Relaxed structures: Rh on InGaAs2(001)

The contact is strained to fit the semiconductor's face, in one or more orientations, and the learned potential PET-MAD chose the terminations. DFT then relaxed each cell, with the semiconductor's middle held.

A periodic cell with two interfaces (As36Ga17In18Rh60), relaxed in r2SCAN:
131
Lattice="8.3083 0 0 0 8.3083 0 -4.2331 1.7372 37.4753" pbc="T T T"
As 2.077 0 0
As 6.231 0 0
As 2.077 4.154 0
As 6.231 4.154 0
In 2.077 2.077 1.597
In 6.231 2.077 1.597
In 2.077 6.231 1.597
In 6.231 6.231 1.597
As 0 2.077 3.195
As 4.154 2.077 3.195
As 0 6.231 3.195
As 4.154 6.231 3.195
Ga 0 4.154 4.557
Ga 4.154 4.154 4.557
Ga 0 8.308 4.557
Ga 4.154 8.308 4.557
As 2.057 4.125 5.926
As 2.057 8.288 5.922
As 6.244 8.302 5.918
As 6.251 4.112 5.958
In 1.942 6.197 7.517
In 6.475 6.226 7.515
In 2.009 2.045 7.552
In 6.3 2.019 7.586
As 4.139 2 9.06
As -0.003 2.077 9.334
As 4.44 6.504 9.319
As -0.304 6.408 9.705
Rh 2.113 6.285 10.047
Ga 2.647 3.958 10.549
Rh 0.149 4.191 10.574
Ga 1.016 8.491 10.604
Ga 6.028 4.315 10.728
Ga 4.329 8.407 10.799
Rh 4.454 2.56 11.462
Rh 4.236 5.678 11.671
Rh -1.045 2.006 11.772
Rh 2.522 7.995 12.526
As -0.037 3.884 12.903
Rh 5.414 8.283 13.049
In 2.446 2.297 13.125
In -0.105 8.242 13.203
As 2.579 5.762 13.539
As 5.563 2.452 13.561
As 5.63 5.815 13.587
Rh -1.426 4.14 14.861
Rh 1.332 4.111 14.857
Rh 4.115 4.146 14.865
Rh 4.077 1.327 15.149
Rh 4.066 6.955 15.092
Rh -1.42 1.346 15.204
Rh 1.3 6.946 15.175
Rh -1.415 6.956 15.206
Rh 1.295 1.322 15.262
Rh -0.063 2.791 16.928
Rh 2.722 2.775 16.922
Rh 5.468 2.784 16.943
Rh -0.06 5.509 16.93
Rh 2.728 5.48 16.906
Rh 5.458 5.503 16.932
Rh 2.706 8.28 17.019
Rh 5.478 8.297 17.047
Rh -0.068 8.285 17.067
Rh -1.457 1.417 18.847
Rh 1.34 1.409 18.827
Rh 4.082 1.381 18.805
Rh 1.327 4.141 18.804
Rh -1.437 4.159 18.808
Rh 4.088 4.156 18.787
Rh -1.445 6.875 18.837
Rh 1.34 6.869 18.832
Rh 4.072 6.881 18.822
Rh -0.022 2.721 20.677
Rh 2.702 2.726 20.702
Rh 5.435 2.741 20.669
Rh -0.053 5.529 20.675
Rh 2.711 5.541 20.695
Rh 5.471 5.546 20.697
Rh -0.023 8.28 20.666
Rh 2.712 8.302 20.693
Rh 5.436 8.285 20.656
Rh -1.429 1.368 22.394
Rh -1.479 4.108 22.483
Rh 1.36 4.128 22.508
Rh 4.075 4.133 22.474
Rh -1.47 6.912 22.544
Rh 1.321 1.382 22.605
Rh 4.085 1.421 22.578
Rh 1.367 6.924 22.575
Rh 4.106 6.943 22.567
As -0.081 5.37 23.954
As 4.09 5.507 24.498
As -1.104 1.822 24.636
Rh 2.713 3.188 24.628
Rh -0.017 7.993 24.598
Rh 2.781 8.387 24.555
Rh 5.494 8.446 24.55
Rh 5.369 3.27 24.689
Rh 1.897 5.886 25.185
Rh -2.03 5.951 25.195
Ga 1.219 1.594 25.598
Rh -0.09 3.684 25.721
As 4.125 1.616 25.947
In -2.124 7.696 27.13
In -2.283 4.245 27.225
In 2.132 4.208 27.218
In 2.039 7.553 27.182
As -0.08 3.816 28.74
As 4.107 7.919 28.82
As -0.06 7.995 28.773
As 4.078 3.847 28.909
Ga -0.073 1.753 30.148
Ga -0.088 5.91 30.142
Ga 4.079 1.69 30.176
Ga 4.076 5.92 30.268
As -2.146 1.736 31.541
As 1.998 1.738 31.542
As -2.133 5.891 31.571
As 1.969 5.893 31.564
In -2.156 3.814 33.153
In 1.998 3.814 33.153
In -2.156 7.968 33.153
In 1.998 7.968 33.153
As -0.079 3.814 34.75
As 4.075 3.814 34.75
As -0.079 7.968 34.75
As 4.075 7.968 34.75
Ga -0.079 1.737 36.113
Ga 4.075 1.737 36.113
Ga -0.079 5.891 36.113
Ga 4.075 5.891 36.113

A periodic cell with two interfaces (As54Ga25In24Rh95), relaxed in r2SCAN:
198
Lattice="4.1541 8.3083 0 -8.3083 8.3083 0 -2.7298 -0.3396 36.4871" pbc="T T T"
As -2.077 4.154 0
As 2.077 4.154 0
As -6.231 8.308 0
As -2.077 8.308 0
As 2.077 8.308 0
As -2.077 12.462 0
In -2.077 2.077 1.597
In -6.231 6.231 1.597
In -2.077 6.231 1.597
In 2.077 6.231 1.597
In -6.231 10.385 1.597
In -2.077 10.385 1.597
As 0 2.077 3.195
As -4.154 6.231 3.195
As 0 6.231 3.195
As -4.154 10.385 3.195
As 0 10.385 3.195
As -4.154 14.54 3.195
Ga -4.154 4.154 4.557
Ga 0 4.154 4.557
Ga -8.308 8.308 4.557
Ga -4.154 8.308 4.557
Ga 0 8.308 4.557
Ga -4.154 12.462 4.557
As -2.08 4.131 5.836
As 2.05 8.336 5.9
As -6.271 12.454 5.87
As -6.259 8.305 5.981
As -2.051 8.283 5.992
As -2.007 12.391 6
In 1.779 6.232 7.41
In -1.744 2.099 7.457
In -2.23 6.129 7.533
In -6.656 10.434 7.548
In -6.248 6.197 7.593
In -1.759 10.301 7.702
As -4.234 11.05 8.519
As -0.126 4.738 8.905
As -3.462 3.388 9.235
As -4.54 14.563 9.247
Rh -0.173 2.31 9.581
As -4.027 6.941 9.702
Ga 1.812 9.081 10.022
Rh 1.376 6.371 10.118
Ga -3.044 9.206 10.14
Rh -0.658 9.86 10.14
Rh -2.116 5.448 10.177
Rh -6.396 6.368 10.239
As -6.836 8.856 10.173
As -0.736 7.474 10.55
Ga -3.894 12.567 10.57
Rh -5.086 10.357 10.711
Ga -6.907 12.242 10.828
Ga -1.091 12.577 11.004
Rh -8.8 7.88 11.098
Rh -2.657 2.897 11.53
Rh -4.11 6.294 12.036
Rh -0.484 6.242 12.547
Rh 1.016 8.51 12.454
Rh -1.973 8.652 12.453
Rh -6.939 9.477 12.546
Rh -2.732 11.404 12.534
Rh -0.125 3.574 12.672
Ga 2.104 6.124 12.704
Rh -3.731 13.91 12.671
As -1.027 1.346 12.808
Rh -5.51 11.91 12.792
As -2.386 4.875 12.9
As -6.192 7.182 12.882
As -4.288 9.499 12.899
As -0.459 10.528 12.865
Rh -2.695 2.885 14.592
Rh -4.596 7.735 14.698
Rh -1.931 7.256 14.845
Rh -3.681 5.333 14.891
Rh 0.756 6.79 14.878
Rh -7.349 8.247 14.949
Rh 2.451 8.72 14.907
Rh -0.239 9.203 14.908
Rh -2.896 9.716 14.905
Rh -5.622 10.229 14.906
Rh -1.24 11.704 14.89
Rh -3.897 12.199 14.907
Rh -6.648 12.658 14.948
Rh -4.889 14.607 14.941
Rh 0.028 2.354 14.988
Rh -0.949 4.831 14.957
Rh -6.357 5.804 14.968
Rh -1.244 3.339 17.101
Rh -3.895 3.836 17.068
Rh 0.484 5.308 17.12
Rh -2.204 5.782 17.136
Rh -4.888 6.29 17.103
Rh 2.195 7.249 17.119
Rh -0.494 7.723 17.109
Rh -3.171 8.212 17.063
Rh -5.841 8.703 17.086
Rh -8.578 9.189 17.133
Rh 1.209 9.702 17.072
Rh -1.441 10.181 17.114
Rh -4.13 10.669 17.091
Rh -6.844 11.155 17.133
Rh -2.446 12.626 17.15
Rh -5.139 13.112 17.122
Rh -7.567 6.759 17.163
Rh -1.478 1.826 19.278
Rh 0.269 3.77 19.29
Rh -2.447 4.271 19.344
Rh -5.11 4.779 19.29
Rh -0.74 6.225 19.318
Rh -3.42 6.725 19.344
Rh -8.799 7.691 19.343
Rh 0.97 8.189 19.309
Rh -1.679 8.67 19.283
Rh -4.38 9.148 19.261
Rh -7.082 9.628 19.282
Rh 0.03 10.632 19.285
Rh -2.679 11.113 19.29
Rh -5.374 11.598 19.279
Rh -3.656 13.548 19.341
Rh -6.35 14.048 19.319
Rh -6.093 7.21 19.358
Rh -2.866 9.634 21.418
Rh -5.617 10.113 21.397
Rh -1.207 11.577 21.406
Rh -1.71 0.336 21.546
Rh -0.911 4.709 21.462
Rh -6.352 5.689 21.545
Rh 0.719 6.706 21.465
Rh -8.295 10.589 21.488
Rh -4.881 14.482 21.495
Rh -2.659 2.763 21.561
Rh -3.656 5.213 21.58
Rh -1.946 7.206 21.564
Rh -7.319 8.142 21.584
Rh -0.244 9.135 21.595
Rh -3.922 12.024 21.585
Rh -6.569 12.557 21.564
Rh -4.628 7.7 21.702
Ga -1.803 5.645 23.539
Rh -4.264 9.824 23.631
As -6.021 15.602 23.646
As -3.753 3.684 23.668
Rh -1.473 10.442 23.742
As -7.241 11.357 23.666
As -2.768 12.52 23.664
Rh -2.945 1.216 23.821
Rh 0.726 5.472 23.778
Rh -4.938 6.002 23.841
As -6.188 8.281 23.795
Rh -8.446 9.21 23.81
Rh -7.883 6.493 23.888
As -3.161 7.79 23.867
Rh -1.31 3.373 24.043
Rh -0.801 7.814 24.115
Rh -5.144 12.352 24.169
In -0.575 5.945 26.132
In -4.819 10.53 26.144
In -0.66 9.562 26.154
In -9.127 10.165 26.208
In -4.772 13.952 26.239
In -4.807 5.885 26.39
As -6.92 10.068 27.743
As -2.634 5.875 27.843
As -2.744 10.058 27.78
As -6.857 14.212 27.841
As -2.825 1.705 27.872
As -6.907 5.874 27.936
Ga -2.731 3.803 29.213
Ga -6.892 8.026 29.185
Ga -2.756 7.993 29.181
Ga 1.426 7.954 29.237
Ga -6.887 12.1 29.174
Ga -2.7 12.075 29.242
As -4.788 3.814 30.59
As -0.644 3.808 30.563
As -8.954 7.975 30.575
As -4.819 7.971 30.56
As -0.675 7.969 30.566
As -4.809 12.111 30.564
In -4.807 5.892 32.164
In -0.653 5.892 32.164
In -8.961 10.046 32.164
In -4.807 10.046 32.164
In -0.653 10.046 32.164
In -4.807 14.2 32.164
As -2.73 1.737 33.762
As -6.884 5.892 33.762
As -2.73 5.892 33.762
As -6.884 10.046 33.762
As -2.73 10.046 33.762
As -6.884 14.2 33.762
Ga -2.73 3.814 35.124
Ga -6.884 7.969 35.124
Ga -2.73 7.969 35.124
Ga 1.424 7.969 35.124
Ga -6.884 12.123 35.124
Ga -2.73 12.123 35.124

A periodic cell with two interfaces (As32Ga18In18Rh62), relaxed in r2SCAN:
130
Lattice="8.3083 0 0 0 8.3083 0 1.2059 -0.9438 35.9491" pbc="T T T"
As 2.077 0 0
As 6.231 0 0
As 2.077 4.154 0
As 6.231 4.154 0
In 2.077 2.077 1.597
In 6.231 2.077 1.597
In 2.077 6.231 1.597
In 6.231 6.231 1.597
As 4.154 2.077 3.195
As 8.308 2.077 3.195
As 4.154 6.231 3.195
As 8.308 6.231 3.195
Ga 4.154 0 4.557
Ga 8.308 0 4.557
Ga 4.154 4.154 4.557
Ga 8.308 4.154 4.557
As 6.25 -0.108 5.882
As 2.056 0.057 5.943
As 2.071 4.22 5.889
As 6.246 4.087 5.956
In 6.759 1.902 7.486
In 1.812 2.183 7.564
In 6.506 6.179 7.612
In 1.899 6.284 7.597
In 4.287 1.558 9.06
As 4.271 6.869 9.12
Rh 6.042 3.824 9.249
As 3.582 4.364 9.31
As 7.942 -0.013 9.386
Rh 8.385 5.884 9.492
As 8.507 3.347 9.615
Rh 3.835 -0.153 11.136
Rh 1.92 4.418 11.132
Rh 0.414 1.394 11.208
Rh 4.612 5.487 11.192
Ga 1.446 7.112 11.268
Ga 6.291 0.453 11.426
Ga 2.829 2.12 11.483
Ga 5.667 3.156 11.512
Ga 7.019 6.013 11.471
Rh 4.621 1.367 13.225
Rh 3.742 3.837 13.233
Rh 0.468 5.454 13.235
Rh 2.948 6.31 13.19
Rh 5.435 7.145 13.227
Rh 7.944 7.937 13.213
Rh 2.097 0.474 13.256
Rh 7.125 2.16 13.279
Rh 1.244 2.981 13.316
Rh 6.27 4.647 13.375
Rh 3.757 -0.345 15.162
Rh 6.262 0.484 15.163
Rh 8.772 1.304 15.19
Rh 2.944 2.164 15.172
Rh 5.436 2.961 15.183
Rh 7.935 3.82 15.203
Rh 2.127 4.662 15.202
Rh 4.598 5.481 15.192
Rh 7.106 6.339 15.181
Rh 1.289 7.129 15.183
Rh 7.91 -0.331 17.117
Rh 2.11 0.486 17.136
Rh 4.596 1.317 17.125
Rh 7.079 2.156 17.138
Rh 1.282 2.966 17.12
Rh 3.798 3.809 17.144
Rh 6.282 4.656 17.126
Rh 8.763 5.479 17.124
Rh 2.955 6.305 17.119
Rh 5.431 7.152 17.122
Rh 2.098 4.641 19.012
Rh 7.085 6.316 19.045
Rh 3.808 -0.331 19.066
Rh 6.267 0.485 19.138
Rh 8.746 1.328 19.063
Rh 2.944 2.153 19.087
Rh 5.439 2.969 19.088
Rh 7.915 3.802 19.1
Rh 4.641 5.475 19.082
Rh 1.278 7.159 19.059
Rh 2.129 0.523 20.944
Rh 3.744 3.842 20.923
Rh 8.738 5.49 20.902
Rh 2.941 6.284 20.895
Rh 7.956 -0.326 21.023
Rh 7.139 2.147 21.008
Rh 1.294 3.013 21.056
Rh 6.274 4.596 21.103
Rh 5.494 7.117 21.094
Rh 4.635 1.386 21.265
As 3.702 -0.403 22.588
Ga 0.819 1.351 22.933
As 5.317 3.075 22.875
As 1.254 4.658 22.991
Rh 4.394 5.41 23.035
Rh 1.412 7.072 22.982
Rh 7.054 6.165 23.136
Rh 6.694 0.629 23.255
Rh 2.898 2.983 23.474
Rh 7.616 3.32 23.577
As 8.194 7.581 24.717
In 5.15 7.297 24.866
In 3.321 4.764 25.505
In 3.176 1.512 25.636
In 7.333 1.761 25.741
In 7.416 4.922 25.684
As 1.279 5.269 27.196
As 1.146 1.188 27.3
As 5.277 1.203 27.322
As 5.323 5.21 27.309
Ga 1.198 7.359 28.581
Ga 1.252 3.249 28.656
Ga 5.345 7.356 28.652
Ga 5.363 3.21 28.783
As 7.483 3.216 30.043
As 3.257 7.369 30.001
As 7.441 7.354 29.993
As 3.276 3.219 30.073
In 3.283 1.133 31.626
In 7.437 1.133 31.626
In 3.283 5.287 31.626
In 7.437 5.287 31.626
As 1.206 1.133 33.224
As 5.36 1.133 33.224
As 1.206 5.287 33.224
As 5.36 5.287 33.224
Ga 1.206 3.21 34.586
Ga 5.36 3.21 34.586
Ga 1.206 7.364 34.586
Ga 5.36 7.364 34.586
